Relaxed structures from a DFT study of these cases:
- In in place of one Pd atom in the top plane of the Pd(100) surface
- In in place of one Pd atom 1.9 Å below the Pd(100) surface
- In in place of one Pd atom 3.9 Å below the Pd(100) surface

They can include metastable forms, forms that only their symmetry keeps from distorting, and reference structures, such as a clean host or a free molecule. Many lattices were held, and may come from another functional. Learned potentials proposed many of the starting structures, and made any amorphous part.

A slab (1 In and 47 Pd atoms), relaxed in rev-vdW-DF2 with the first 16 atoms held:
48
Lattice="7.8173 0 0 0 7.8173 0 0 0 23.3" pbc="T T F"
Pd 0 0 5.5
Pd 3.909 0 5.5
Pd 1.954 1.954 5.5
Pd 5.863 1.954 5.5
Pd 0 3.909 5.5
Pd 3.909 3.909 5.5
Pd 1.954 5.863 5.5
Pd 5.863 5.863 5.5
Pd 1.954 0 7.454
Pd 5.863 0 7.454
Pd 0 1.954 7.454
Pd 3.909 1.954 7.454
Pd 1.954 3.909 7.454
Pd 5.863 3.909 7.454
Pd 0 5.863 7.454
Pd 3.909 5.863 7.454
Pd 0.001 0 9.399
Pd 3.907 0 9.399
Pd 1.954 1.952 9.398
Pd 5.863 1.958 9.407
Pd 3.912 3.908 9.407
Pd 7.813 3.908 9.407
Pd 1.954 5.864 9.398
Pd 5.863 5.859 9.407
Pd 5.863 -0.001 11.345
Pd 1.954 3.908 11.346
Pd 0.011 1.943 11.361
Pd 3.898 1.943 11.361
Pd 5.863 3.908 11.365
Pd 0.01 5.872 11.361
Pd 3.898 5.873 11.361
Pd 1.954 7.816 11.373
Pd 1.954 1.949 13.337
Pd 5.863 1.949 13.301
Pd 0.005 3.908 13.303
Pd 3.904 3.908 13.302
Pd 1.954 5.866 13.337
Pd 5.863 5.866 13.301
Pd 0.004 7.816 13.336
Pd 3.905 7.816 13.335
Pd 5.863 3.907 15.246
Pd 3.925 1.969 15.253
Pd 7.801 1.969 15.253
Pd 1.955 3.908 15.265
Pd 3.926 5.845 15.253
Pd 7.8 5.845 15.254
Pd 5.863 7.816 15.263
In 1.954 7.814 15.456

A slab (1 In and 47 Pd atoms), relaxed in rev-vdW-DF2 with the first 16 atoms held:
48
Lattice="7.8173 0 0 0 7.8173 0 0 0 23.3" pbc="T T F"
Pd 0 0 5.5
Pd 3.909 0 5.5
Pd 1.954 1.954 5.5
Pd 5.863 1.954 5.5
Pd 0 3.909 5.5
Pd 3.909 3.909 5.5
Pd 1.954 5.863 5.5
Pd 5.863 5.863 5.5
Pd 1.954 0 7.454
Pd 5.863 0 7.454
Pd 0 1.954 7.454
Pd 3.909 1.954 7.454
Pd 1.954 3.909 7.454
Pd 5.863 3.909 7.454
Pd 0 5.863 7.454
Pd 3.909 5.863 7.454
Pd 0 0 9.402
Pd 3.909 0 9.394
Pd 1.954 1.955 9.408
Pd 5.863 1.955 9.408
Pd 0 3.909 9.394
Pd 3.909 3.909 9.419
Pd 1.954 5.863 9.408
Pd 5.863 5.863 9.408
Pd 1.959 0.001 11.365
Pd 5.858 0 11.365
Pd 3.909 1.95 11.373
Pd 0 1.959 11.365
Pd 1.949 3.909 11.373
Pd 5.868 3.909 11.373
Pd 0 5.859 11.365
Pd 3.909 5.868 11.373
Pd 3.908 0 13.345
Pd 1.957 1.958 13.342
Pd 5.859 1.958 13.342
Pd 0 3.909 13.345
Pd 3.908 3.909 13.315
Pd 1.957 5.86 13.342
Pd 5.859 5.86 13.342
In 0 0.001 13.389
Pd 1.978 0 15.322
Pd 5.838 0 15.322
Pd -0.001 1.98 15.322
Pd 3.908 1.967 15.271
Pd 1.967 3.909 15.272
Pd 5.849 3.909 15.271
Pd 0 5.838 15.322
Pd 3.908 5.851 15.271

A slab (1 In and 47 Pd atoms), relaxed in rev-vdW-DF2 with the first 16 atoms held:
48
Lattice="7.8173 0 0 0 7.8173 0 0 0 23.3" pbc="T T F"
Pd 0 0 5.5
Pd 3.909 0 5.5
Pd 1.954 1.954 5.5
Pd 5.863 1.954 5.5
Pd 0 3.909 5.5
Pd 3.909 3.909 5.5
Pd 1.954 5.863 5.5
Pd 5.863 5.863 5.5
Pd 1.954 0 7.454
Pd 5.863 0 7.454
Pd 0 1.954 7.454
Pd 3.909 1.954 7.454
Pd 1.954 3.909 7.454
Pd 5.863 3.909 7.454
Pd 0 5.863 7.454
Pd 3.909 5.863 7.454
Pd 3.918 0 9.405
Pd 7.808 0 9.405
Pd 1.955 1.965 9.404
Pd 5.863 1.957 9.416
Pd 3.912 3.909 9.417
Pd 7.814 3.909 9.417
Pd 1.955 5.853 9.404
Pd 5.863 5.86 9.416
In 1.955 0.002 11.396
Pd 5.863 0 11.388
Pd 3.918 1.963 11.389
Pd 7.809 1.963 11.389
Pd 1.955 3.909 11.388
Pd 5.863 3.91 11.394
Pd 3.917 5.856 11.389
Pd 7.81 5.856 11.389
Pd 3.903 3.909 13.35
Pd 3.919 0 13.372
Pd 7.808 0 13.372
Pd 5.863 1.948 13.351
Pd 1.955 1.966 13.372
Pd 0.006 3.909 13.35
Pd 1.955 5.853 13.372
Pd 5.863 5.87 13.351
Pd 1.955 0.001 15.299
Pd 5.863 0 15.329
Pd 3.917 1.962 15.295
Pd 7.81 1.962 15.295
Pd 1.954 3.909 15.328
Pd 5.863 3.909 15.273
Pd 3.916 5.856 15.295
Pd 7.81 5.856 15.295
